Relaxed structures from a DFT study of gaseous Sn(OtBu)4; name: tetrakis(tert-butoxo)tin

They can include metastable forms and fragments. An ion may have rearranged or come apart. Learned potentials proposed many of the starting structures.

The neutral form of Sn(OtBu)4 (16 C, 36 H, 4 O and 1 Sn atoms, singlet), relaxed in ωB97X-D3(BJ):
57
pbc="F F F"
Sn 0.001 -0.001 -0.001
C 2.332 -1.109 -2.502
C 1.012 -0.379 -2.77
C 1.107 0.474 -4.035
C -0.145 -1.376 -2.881
O 0.77 0.549 -1.698
H 2.573 -1.801 -3.325
H 2.267 -1.687 -1.567
H 3.151 -0.379 -2.41
H 0.159 1.005 -4.208
H 1.907 1.223 -3.924
H 1.329 -0.149 -4.915
H -0.006 -2.043 -3.747
H -1.102 -0.845 -2.997
H -0.206 -2.014 -1.983
C 1.609 3.2 0.281
C 1.588 2.113 1.36
C 1.631 2.731 2.758
C 2.752 1.137 1.169
O 0.333 1.413 1.288
H 2.54 3.787 0.331
H 0.759 3.885 0.422
H 1.535 2.747 -0.72
H 2.549 3.323 2.899
H 1.599 1.941 3.524
H 0.762 3.39 2.905
H 3.718 1.649 1.298
H 2.69 0.315 1.898
H 2.743 0.705 0.154
C -0.274 -1.715 2.682
C 0.257 -2.546 1.511
C -0.866 -3.375 0.882
C 1.406 -3.445 1.971
O 0.821 -1.688 0.504
H -1.12 -1.082 2.366
H 0.517 -1.063 3.084
H -0.637 -2.365 3.493
H -1.296 -4.077 1.615
H -1.669 -2.716 0.517
H -0.473 -3.957 0.034
H 1.817 -3.999 1.113
H 1.062 -4.169 2.726
H 2.214 -2.836 2.408
C -4.145 0.239 -0.694
C -2.856 0.812 -0.102
C -3.078 1.28 1.339
C -2.331 1.959 -0.969
O -1.919 -0.279 -0.096
H -4.486 -0.618 -0.094
H -3.969 -0.108 -1.724
H -4.943 0.998 -0.709
H -2.135 1.651 1.77
H -3.824 2.09 1.38
H -3.442 0.442 1.954
H -2.101 1.601 -1.984
H -1.416 2.395 -0.536
H -3.075 2.767 -1.043

The cation of Sn(OtBu)4 (16 C, 36 H, 4 O and 1 Sn atoms, charge +1, doublet), relaxed in ωB97X-D3(BJ):
57
pbc="F F F"
Sn -0.097 -0.29 -0.141
C 2.463 -0.928 -2.5
C 1.106 -0.289 -2.783
C 1.163 0.659 -3.976
C 0.021 -1.35 -2.972
O 0.748 0.551 -1.642
H 2.785 -1.549 -3.35
H 2.417 -1.571 -1.605
H 3.223 -0.149 -2.337
H 0.181 1.124 -4.149
H 1.9 1.454 -3.794
H 1.459 0.114 -4.886
H 0.216 -1.971 -3.858
H -0.969 -0.883 -3.095
H -0.008 -2.051 -2.114
C 1.304 3.23 0.401
C 1.404 2.121 1.438
C 1.334 2.635 2.868
C 2.593 1.202 1.207
O 0.197 1.235 1.269
H 2.175 3.895 0.492
H 0.4 3.84 0.56
H 1.289 2.813 -0.617
H 2.198 3.288 3.064
H 1.355 1.804 3.587
H 0.422 3.231 3.033
H 3.521 1.764 1.384
H 2.57 0.344 1.895
H 2.621 0.837 0.169
C -0.366 -1.984 2.648
C 0.226 -2.743 1.463
C -0.849 -3.511 0.698
C 1.362 -3.66 1.904
O 0.854 -1.791 0.551
H -1.197 -1.331 2.326
H 0.405 -1.372 3.14
H -0.777 -2.682 3.392
H -1.315 -4.273 1.341
H -1.651 -2.835 0.354
H -0.41 -4.02 -0.173
H 1.814 -4.155 1.032
H 0.984 -4.435 2.589
H 2.143 -3.085 2.423
C -4.262 0.417 -0.247
C -2.814 0.904 -0.087
C -2.686 1.66 1.206
C -2.392 1.759 -1.283
O -2.019 -0.307 -0.012
H -4.541 -0.235 0.593
H -4.351 -0.156 -1.183
H -4.958 1.268 -0.285
H -0.648 1.705 1.456
H -2.934 2.727 1.236
H -2.746 1.094 2.144
H -2.462 1.171 -2.21
H -1.356 2.125 -1.186
H -3.048 2.637 -1.38

The anion of Sn(OtBu)4 (16 C, 36 H, 4 O and 1 Sn atoms, charge -1, doublet), relaxed in ωB97X-D3(BJ):
57
pbc="F F F"
Sn -0.444 0.141 -0.619
C 2.132 0.096 -4.122
C 1.556 -0.648 -2.906
C 0.381 -1.531 -3.364
C 2.643 -1.538 -2.277
O 1.155 0.329 -1.976
H 2.518 -0.601 -4.887
H 2.956 0.753 -3.798
H 1.353 0.728 -4.578
H -0.013 -2.108 -2.513
H -0.429 -0.903 -3.769
H 0.7 -2.242 -4.147
H 2.988 -2.318 -2.98
H 2.238 -2.015 -1.372
H 3.51 -0.922 -1.989
C 1.855 2.98 -0.297
C 1.559 2.013 0.86
C 1.548 2.783 2.19
C 2.624 0.909 0.914
O 0.266 1.464 0.72
H 2.841 3.464 -0.175
H 1.082 3.766 -0.329
H 1.841 2.428 -1.248
H 2.523 3.259 2.392
H 1.311 2.095 3.018
H 0.772 3.566 2.164
H 3.632 1.336 1.064
H 2.408 0.217 1.743
H 2.615 0.336 -0.023
C -1.529 -3.085 0.755
C -0.167 -2.454 1.082
C 0.896 -3.556 1.219
C -0.254 -1.656 2.391
O 0.26 -1.634 0.015
H -1.457 -3.652 -0.188
H -2.282 -2.291 0.636
H -1.856 -3.775 1.553
H 0.648 -4.26 2.033
H 0.975 -4.119 0.275
H 1.878 -3.102 1.43
H 0.723 -1.202 2.621
H -0.548 -2.307 3.233
H -0.992 -0.849 2.288
C -4.531 0.662 0.774
C -3.064 1.125 0.802
C -2.68 1.551 2.23
C -2.895 2.325 -0.147
O -2.276 0.026 0.414
H -4.653 -0.216 1.428
H -4.809 0.364 -0.25
H -5.219 1.455 1.114
H -1.613 1.819 2.25
H -3.281 2.412 2.575
H -2.843 0.712 2.927
H -3.115 2.022 -1.183
H -1.86 2.7 -0.103
H -3.575 3.15 0.131
